Relaxed structures from a DFT study of gaseous SbBr2; name: antimony dibromide

They can include metastable forms and fragments. An ion may have rearranged or come apart. Learned potentials proposed many of the starting structures.

The neutral form of SbBr2 (2 Br and 1 Sb atoms, doublet), relaxed in ωB97X-D3(BJ):
3
pbc="F F F"
Sb -0.448 0.606 -0.768
Br -1.143 0.181 1.562
Br 1.591 -0.787 -0.794

The cation of SbBr2 (2 Br and 1 Sb atoms, charge +1, singlet), relaxed in ωB97X-D3(BJ):
3
pbc="F F F"
Sb -0.954 0.259 -0.23
Br 1.037 1.562 -0.303
Br -0.083 -1.821 0.534

The anion of SbBr2 (2 Br and 1 Sb atoms, charge -1, triplet), relaxed in ωB97X-D3(BJ):
3
pbc="F F F"
Sb 0 0 0
Br -1.994 0.735 1.75
Br 1.994 -0.735 -1.75
